Relaxed structures: SnSe2 on PdS2

In the stack, the two sheets are strained by up to about 3% to share a cell.

The stack (Pd10S20Se24Sn12), relaxed in r2SCAN+rVV10:
66
Lattice="7.6832 0 0 3.6321 19.5829 0 0 0 21.7395" pbc="T T F"
S 4.903 1.984 6.996
S 1.87 2.811 6.965
S 8.72 5.916 7.038
S 5.667 6.713 7.03
S 4.834 9.798 7.018
S 9.461 10.615 6.996
S 8.618 13.735 7.012
S 5.591 14.539 7.022
S 4.75 17.642 7.02
S 9.378 18.443 7.032
Pd 7.647 3.927 7.638
Pd 3.716 11.734 7.629
Pd 3.631 19.579 7.634
Pd 3.845 0.002 7.657
Pd 3.799 3.919 7.659
Pd 3.759 7.833 7.687
Pd 7.6 7.838 7.689
Pd 7.562 11.75 7.656
Pd 3.679 15.661 7.659
Pd 7.516 15.664 7.69
S 1.926 1.141 8.228
S 6.579 1.946 8.232
S 2.613 13.669 8.24
S 5.738 5.046 8.296
S 2.684 5.849 8.315
S 1.851 8.982 8.311
S 6.48 9.777 8.298
S 5.643 12.863 8.277
S 9.458 16.783 8.315
S 6.393 17.609 8.306
Se 5.988 7.769 11.544
Se 4.035 11.054 11.539
Se 7.887 11.062 11.548
Se 2.23 1.244 11.611
Se 6.05 1.229 11.596
Se 4.101 4.502 11.572
Se 7.952 4.506 11.56
Se 2.153 7.77 11.568
Se 5.923 14.332 11.566
Se 9.75 14.33 11.582
Se 3.97 17.58 11.565
Se 7.816 17.585 11.585
Sn 7.921 6.692 13.148
Sn 2.127 9.963 13.138
Sn 5.969 9.96 13.121
Sn 4.011 13.231 13.146
Sn 0.311 0.162 13.176
Sn 4.153 0.167 13.198
Sn 2.194 3.432 13.172
Sn 6.036 3.425 13.154
Sn 4.085 6.693 13.154
Sn 7.849 13.235 13.162
Sn 5.897 16.494 13.157
Sn 9.74 16.494 13.165
Se 2.169 5.617 14.742
Se 6.014 5.612 14.735
Se 4.06 8.882 14.721
Se 7.893 8.88 14.719
Se 5.938 12.132 14.723
Se 9.789 12.135 14.73
Se 3.988 15.401 14.741
Se 4.129 2.361 14.764
Se 7.96 2.352 14.75
Se 7.823 15.407 14.75
Se 5.866 18.656 14.764
Se 9.723 18.657 14.767
